Relaxed structures from a DFT study of the reaction SiH4(g) → SiH3* + H* (dissociative adsorption) at the two atoms of one dimer (bare Si and bare Si) on clean Si(001)-2×1, with one Sn atom in the nearest like top site that isn't bonded to the site

They can include metastable forms and reference structures, such as a clean host or a free molecule. Learned potentials proposed many of the starting structures, and made any amorphous part.

A slab (H36Si112Sn), relaxed in r2SCAN+rVV10 with the first 64 atoms held:
149
Lattice="15.3748 0 0 0 15.3748 0 0 0 25" pbc="T T F"
H 1.922 0.789 6
H 5.766 0.789 6
H 9.609 0.789 6
H 13.453 0.789 6
H 1.922 3.055 6
H 5.766 3.055 6
H 9.609 3.055 6
H 13.453 3.055 6
H 1.922 4.633 6
H 5.766 4.633 6
H 9.609 4.633 6
H 13.453 4.633 6
H 1.922 6.899 6
H 5.766 6.899 6
H 9.609 6.899 6
H 13.453 6.899 6
H 1.922 8.476 6
H 5.766 8.476 6
H 9.609 8.476 6
H 13.453 8.476 6
H 1.922 10.742 6
H 5.766 10.742 6
H 9.609 10.742 6
H 13.453 10.742 6
H 1.922 12.32 6
H 5.766 12.32 6
H 9.609 12.32 6
H 13.453 12.32 6
H 1.922 14.586 6
H 5.766 14.586 6
H 9.609 14.586 6
H 13.453 14.586 6
Si 1.922 1.922 6.968
Si 5.766 1.922 6.968
Si 9.609 1.922 6.968
Si 13.453 1.922 6.968
Si 1.922 5.766 6.968
Si 5.766 5.766 6.968
Si 9.609 5.766 6.968
Si 13.453 5.766 6.968
Si 1.922 9.609 6.968
Si 5.766 9.609 6.968
Si 9.609 9.609 6.968
Si 13.453 9.609 6.968
Si 1.922 13.453 6.968
Si 5.766 13.453 6.968
Si 9.609 13.453 6.968
Si 13.453 13.453 6.968
Si 0 1.922 8.327
Si 3.844 1.922 8.327
Si 7.687 1.922 8.327
Si 11.531 1.922 8.327
Si 0 5.766 8.327
Si 3.844 5.766 8.327
Si 7.687 5.766 8.327
Si 11.531 5.766 8.327
Si 0 9.609 8.327
Si 3.844 9.609 8.327
Si 7.687 9.609 8.327
Si 11.531 9.609 8.327
Si 0 13.453 8.327
Si 3.844 13.453 8.327
Si 7.687 13.453 8.327
Si 11.531 13.453 8.327
Si 7.677 0.003 9.692
Si 11.585 0.002 9.689
Si 3.866 3.844 9.688
Si 7.628 3.845 9.687
Si 11.547 3.843 9.683
Si 15.315 3.844 9.679
Si 3.906 7.69 9.676
Si 7.677 7.684 9.691
Si 11.589 7.684 9.684
Si 15.359 7.689 9.681
Si 3.859 11.531 9.685
Si 7.622 11.531 9.682
Si 11.547 11.534 9.681
Si 15.309 11.531 9.681
Si 3.906 15.371 9.676
Si 15.359 15.373 9.682
Si 1.894 3.845 10.939
Si 9.585 3.85 10.948
Si 1.953 7.689 10.936
Si 1.888 11.53 10.941
Si 9.58 11.537 10.935
Si 1.954 15.373 10.937
Si 9.639 0.023 10.973
Si 9.644 7.669 10.963
Si 5.742 3.845 11.15
Si 13.428 3.842 11.13
Si 5.787 7.692 11.13
Si 13.483 7.693 11.13
Si 5.734 11.527 11.142
Si 13.422 11.533 11.137
Si 5.788 15.365 11.131
Si 13.482 15.369 11.134
Si 1.923 1.921 12.263
Si 9.598 1.958 12.307
Si 9.602 5.742 12.305
Si 1.921 5.77 12.265
Si 1.919 9.606 12.268
Si 9.612 9.616 12.254
Si 1.92 13.453 12.267
Si 9.601 13.454 12.278
Si 5.757 1.903 12.535
Si 13.462 1.916 12.531
Si 5.763 5.784 12.544
Si 13.454 5.769 12.525
Si 5.767 9.605 12.549
Si 13.441 9.613 12.54
Si 5.764 13.447 12.55
Si 13.449 13.451 12.549
Si 3.737 1.81 13.798
Si 11.454 1.833 13.8
Si 0.107 2.025 13.794
Si 7.757 1.964 13.81
Si 0.095 5.653 13.787
Si 7.779 5.71 13.802
Si 3.735 5.878 13.801
Si 11.454 5.877 13.804
Si 3.735 9.501 13.804
Si 11.419 9.494 13.799
Si 0.091 9.722 13.793
Si 7.815 9.714 13.769
Si 0.102 13.345 13.801
Si 7.781 13.305 13.82
Si 3.736 13.559 13.803
Si 11.422 13.551 13.807
Si 2.857 3.843 14.527
Si 0.953 7.688 14.521
Si 2.851 11.531 14.535
Si 10.535 11.519 14.536
Si 8.67 15.329 14.502
Si 0.992 15.372 14.533
Si 10.668 3.856 14.616
Si 8.626 7.71 14.657
Si 10.888 0.006 15.238
Si 0.63 3.843 15.247
Si 3.216 -0.001 15.263
Si 3.171 7.689 15.254
Si 10.939 7.688 15.294
Si 0.626 11.529 15.256
Si 8.309 11.495 15.264
Sn 8.21 3.841 15.663
H 5.954 8.994 16.237
H 5.949 6.514 16.356
H 8.02 7.747 16.385
Si 6.532 7.779 16.838
H 6.609 7.85 18.314

A slab (H36Si112Sn), relaxed in r2SCAN+rVV10 with the first 64 atoms held:
149
Lattice="15.3748 0 0 0 15.3748 0 0 0 25" pbc="T T F"
H 1.922 0.789 6
H 5.766 0.789 6
H 9.609 0.789 6
H 13.453 0.789 6
H 1.922 3.055 6
H 5.766 3.055 6
H 9.609 3.055 6
H 13.453 3.055 6
H 1.922 4.633 6
H 5.766 4.633 6
H 9.609 4.633 6
H 13.453 4.633 6
H 1.922 6.899 6
H 5.766 6.899 6
H 9.609 6.899 6
H 13.453 6.899 6
H 1.922 8.476 6
H 5.766 8.476 6
H 9.609 8.476 6
H 13.453 8.476 6
H 1.922 10.742 6
H 5.766 10.742 6
H 9.609 10.742 6
H 13.453 10.742 6
H 1.922 12.32 6
H 5.766 12.32 6
H 9.609 12.32 6
H 13.453 12.32 6
H 1.922 14.586 6
H 5.766 14.586 6
H 9.609 14.586 6
H 13.453 14.586 6
Si 1.922 1.922 6.968
Si 5.766 1.922 6.968
Si 9.609 1.922 6.968
Si 13.453 1.922 6.968
Si 1.922 5.766 6.968
Si 5.766 5.766 6.968
Si 9.609 5.766 6.968
Si 13.453 5.766 6.968
Si 1.922 9.609 6.968
Si 5.766 9.609 6.968
Si 9.609 9.609 6.968
Si 13.453 9.609 6.968
Si 1.922 13.453 6.968
Si 5.766 13.453 6.968
Si 9.609 13.453 6.968
Si 13.453 13.453 6.968
Si 0 1.922 8.327
Si 3.844 1.922 8.327
Si 7.687 1.922 8.327
Si 11.531 1.922 8.327
Si 0 5.766 8.327
Si 3.844 5.766 8.327
Si 7.687 5.766 8.327
Si 11.531 5.766 8.327
Si 0 9.609 8.327
Si 3.844 9.609 8.327
Si 7.687 9.609 8.327
Si 11.531 9.609 8.327
Si 0 13.453 8.327
Si 3.844 13.453 8.327
Si 7.687 13.453 8.327
Si 11.531 13.453 8.327
Si 7.676 0.003 9.692
Si 11.586 0.002 9.689
Si 3.866 3.844 9.686
Si 7.628 3.844 9.686
Si 11.549 3.844 9.685
Si 15.314 3.844 9.678
Si 3.906 7.69 9.676
Si 7.678 7.684 9.691
Si 11.589 7.684 9.686
Si 15.36 7.689 9.681
Si 3.858 11.531 9.684
Si 7.622 11.531 9.681
Si 11.548 11.533 9.682
Si 15.309 11.531 9.681
Si 3.904 15.371 9.676
Si 15.359 15.373 9.682
Si 1.952 -0.002 10.938
Si 1.893 3.844 10.936
Si 9.585 3.851 10.948
Si 1.954 7.689 10.936
Si 1.888 11.53 10.94
Si 9.579 11.536 10.935
Si 9.639 0.024 10.972
Si 9.643 7.669 10.967
Si 5.741 3.842 11.147
Si 13.43 3.846 11.133
Si 5.787 7.692 11.13
Si 13.484 7.693 11.132
Si 5.733 11.529 11.139
Si 13.423 11.529 11.139
Si 5.786 15.365 11.13
Si 13.483 15.368 11.133
Si 1.92 1.922 12.263
Si 9.599 1.958 12.305
Si 9.599 5.741 12.308
Si 1.923 5.766 12.262
Si 1.921 9.608 12.267
Si 9.609 9.617 12.26
Si 1.918 13.452 12.266
Si 9.601 13.455 12.275
Si 5.754 1.902 12.535
Si 13.464 1.918 12.528
Si 5.761 5.78 12.54
Si 13.461 5.773 12.531
Si 5.765 9.608 12.545
Si 13.447 9.609 12.547
Si 5.761 13.448 12.55
Si 13.449 13.45 12.547
Si 3.733 1.809 13.799
Si 11.456 1.833 13.797
Si 0.105 2.03 13.795
Si 7.757 1.961 13.806
Si 0.107 5.659 13.794
Si 7.771 5.701 13.804
Si 3.737 5.876 13.796
Si 11.454 5.874 13.805
Si 3.738 9.501 13.802
Si 11.419 9.499 13.801
Si 0.102 9.714 13.8
Si 7.806 9.722 13.773
Si 0.1 13.342 13.801
Si 7.78 13.31 13.816
Si 3.732 13.558 13.803
Si 11.424 13.551 13.805
Si 2.852 3.844 14.527
Si 0.99 7.687 14.537
Si 2.847 11.529 14.535
Si 10.533 11.523 14.538
Si 8.678 15.33 14.499
Si 0.98 15.373 14.533
Si 10.671 3.853 14.62
Si 8.611 7.709 14.639
Si 10.899 0.006 15.238
Si 3.202 -0.001 15.259
Si 0.626 3.844 15.256
Si 3.217 7.686 15.263
Si 10.918 7.688 15.278
Si 0.623 11.527 15.261
Si 8.305 11.504 15.264
Sn 8.207 3.832 15.665
H 7.699 7.736 16.223
Si 8.155 7.857 17.695
H 8.944 9.096 17.81
H 8.919 6.635 18.003
H 6.871 7.925 18.429
